Relaxed crystal structures

GeS (P213), relaxed in r2SCAN+rVV10:
{"group": "P2_13", "cell": {"a": 11.105}, "sites": [["Ge", "4a", 0.2737, 0.2737, 0.2737], ["Ge", "4a", 0.7229, 0.7229, 0.7229], ["Ge", "12b", 0.2675, 1.0288, 1.0285], ["Ge", "12b", 0.7462, -0.0306, 0.9622], ["S", "4a", 0.0538, 0.0538, 0.0538], ["S", "4a", 0.4602, 0.4602, 0.4602], ["S", "12b", 0.0606, 0.2402, 0.3129], ["S", "12b", 0.5618, 0.2454, 0.1872]]}

GeS (Pmn21), relaxed in r2SCAN+rVV10:
{"group": "Pmn2_1", "cell": {"a": 3.548, "b": 5.882, "c": 4.492}, "sites": [["Ge", "2a", 0, 0.2234, 0.13], ["S", "2a", 0, 0.8263, 0.9894]]}

GeS (Pbcn), relaxed in r2SCAN+rVV10:
{"group": "Pbcn", "cell": {"a": 11.163, "b": 5.673, "c": 5.634}, "sites": [["Ge", "8d", 0.1345, 0.2696, 0.9258], ["S", "8d", 0.3452, 0.192, 0.8567]]}

GeS (P21/c), relaxed in r2SCAN+rVV10:
{"group": "P2_1/c", "cell": {"a": 5.616, "b": 10.733, "c": 5.707, "beta": 90.62}, "sites": [["Ge", "4e", 0.9325, 0.1306, 0.4185], ["Ge", "4e", 0.4317, 0.1258, 0.8412], ["S", "4e", 0.8651, 0.3469, 0.3365], ["S", "4e", 0.3635, 0.3451, 0.9234]]}

GeS (P42/n), relaxed in r2SCAN+rVV10:
{"group": "P4_2/n", "origin": 2, "cell": {"a": 7.907, "c": 5.601}, "sites": [["Ge", "8g", 0.9609, 0.1926, 0.2028], ["S", "8g", 0.9524, 0.1932, 0.6381]]}

GeS (P21/c), relaxed in r2SCAN+rVV10:
{"group": "P2_1/c", "cell": {"a": 5.71, "b": 5.616, "c": 11.094, "beta": 104.15}, "sites": [["Ge", "4e", 0.4859, 0.9349, 0.1305], ["Ge", "4e", 0.9057, 0.4329, 0.1262], ["S", "4e", 0.9125, 0.8655, 0.1557], ["S", "4e", 0.4983, 0.3659, 0.153]]}
